Relaxed structures: Pm-3m LiTl(110) on Im-3m Ta(110)

4 cells of LiTl(110) on 9 of Ta(110), with [1-1-2] along [1-15]; the film is strained by +1.9% and +1.9% in the plane and −0.8% along its normal. The learned potential PET-MAD placed the film on the substrate, for up to three pairs of terminations. DFT then relaxed up to 6 Å on each side of the interface, with the rest of the substrate held and the rest of the film rigid, and the same atoms of each slab alone.

The interface (20 Li, 45 Ta and 20 Tl atoms), relaxed in r2SCAN+rVV10:
85
Lattice="-2.8527 -8.0687 0 8.5581 0 0 0 0 34.56" pbc="T T F"
Ta -0.95 -5.382 6.637
Ta 1.902 -5.382 6.637
Ta 4.755 -5.382 6.637
Ta 0.951 -2.692 6.637
Ta 3.804 -2.692 6.637
Ta 6.657 -2.692 6.637
Ta 0.001 -0.003 6.637
Ta 2.853 -0.003 6.637
Ta 5.706 -0.003 6.637
Ta -1.902 -6.725 8.843
Ta 0.951 -6.725 8.843
Ta 3.804 -6.725 8.843
Ta 0 -4.035 8.843
Ta 2.853 -4.035 8.843
Ta 5.706 -4.035 8.843
Ta 1.902 -1.346 8.843
Ta 4.755 -1.346 8.843
Ta 7.608 -1.346 8.843
Ta -0.951 -5.379 11.207
Ta 1.902 -5.379 11.207
Ta 4.755 -5.379 11.207
Ta 0.951 -2.69 11.207
Ta 3.804 -2.69 11.207
Ta 6.656 -2.69 11.207
Ta 0 0 11.207
Ta 2.853 0 11.207
Ta 5.705 0 11.207
Ta -1.894 -6.728 13.505
Ta 0.956 -6.714 13.496
Ta 3.796 -6.731 13.506
Ta -0.001 -4.038 13.508
Ta 2.858 -4.035 13.532
Ta 5.71 -4.045 13.489
Ta 1.911 -1.351 13.528
Ta 4.755 -1.361 13.506
Ta 7.62 -1.345 13.513
Ta -2.826 -8.059 15.804
Ta 0.047 -7.989 15.769
Ta -0.96 -5.382 15.791
Ta 1.855 -5.405 15.826
Ta 4.75 -5.389 15.779
Ta 0.961 -2.739 15.828
Ta 3.807 -2.664 15.831
Ta 6.657 -2.727 15.798
Ta 5.718 -0.054 15.77
Tl 3.582 -6.608 18.194
Tl 2.189 -1.279 18.213
Li -2.066 -6.826 18.265
Li -0.092 -4.129 18.328
Tl 5.633 -4.081 18.304
Li 2.785 -3.962 18.346
Tl 7.722 -1.458 18.294
Li 4.962 -1.328 18.296
Li 0.811 -6.784 18.635
Li 4.216 -5.117 20.693
Li 6.812 -2.921 20.718
Li 0.928 -0.9 20.716
Tl 3.63 -8.059 20.814
Tl -1.386 -5.905 20.757
Tl 1.283 -4.196 20.814
Tl 3.821 -2.016 20.803
Tl -0.277 -8.059 23.177
Li 5.429 -7.051 23.177
Tl 2.576 -6.042 23.177
Li -0.277 -5.033 23.177
Tl 5.429 -4.025 23.177
Li 2.576 -3.016 23.177
Tl -0.277 -2.008 23.177
Li 5.429 -0.999 23.177
Li 1.146 -7.051 25.454
Li 3.999 -5.034 25.454
Li 6.852 -3.017 25.454
Li 1.146 -1 25.454
Tl 3.998 -8.064 25.634
Tl -1.707 -6.047 25.634
Tl 1.146 -4.03 25.634
Tl 3.998 -2.013 25.634
Tl -0.281 -8.067 27.868
Tl 2.571 -6.05 27.868
Tl 5.424 -4.033 27.868
Tl -0.281 -2.016 27.868
Li 5.425 -7.056 27.984
Li -0.28 -5.039 27.984
Li 2.573 -3.022 27.984
Li 5.425 -1.004 27.984

The strained slab of Pm-3m LiTl(110) alone (20 Li and 20 Tl atoms), relaxed in r2SCAN+rVV10:
40
Lattice="-2.8527 -8.0687 0 8.5581 0 0 0 0 23.04" pbc="T T F"
Li 5.447 -7.081 6.716
Tl 2.597 -6.074 6.719
Li -0.253 -5.069 6.715
Tl 5.452 -4.055 6.718
Li 2.598 -3.051 6.709
Tl -0.257 -2.041 6.717
Li 5.447 -1.03 6.712
Tl 2.594 -0.027 6.718
Tl -1.682 -6.074 9.122
Tl 1.174 -4.055 9.122
Tl 4.021 -2.041 9.122
Tl 6.871 -0.024 9.122
Li 1.168 -7.081 9.19
Li 4.026 -5.066 9.191
Li 6.878 -3.049 9.193
Li 1.166 -1.027 9.193
Li 5.449 -7.079 11.522
Tl 2.596 -6.071 11.522
Li -0.256 -5.062 11.522
Tl 5.449 -4.053 11.522
Li 2.596 -3.045 11.522
Tl -0.256 -2.036 11.522
Li 5.449 -1.028 11.522
Tl 2.596 -0.019 11.522
Li 1.167 -7.08 13.8
Li 4.02 -5.063 13.8
Li 6.872 -3.046 13.8
Li 1.167 -1.028 13.8
Tl -1.687 -6.076 13.979
Tl 1.166 -4.059 13.979
Tl 4.019 -2.041 13.979
Tl 6.871 -0.024 13.979
Tl 2.592 -6.079 16.213
Tl 5.444 -4.061 16.213
Tl -0.261 -2.044 16.213
Tl 2.592 -0.027 16.213
Li 5.446 -7.085 16.329
Li -0.26 -5.067 16.329
Li 2.593 -3.05 16.329
Li 5.446 -1.033 16.329
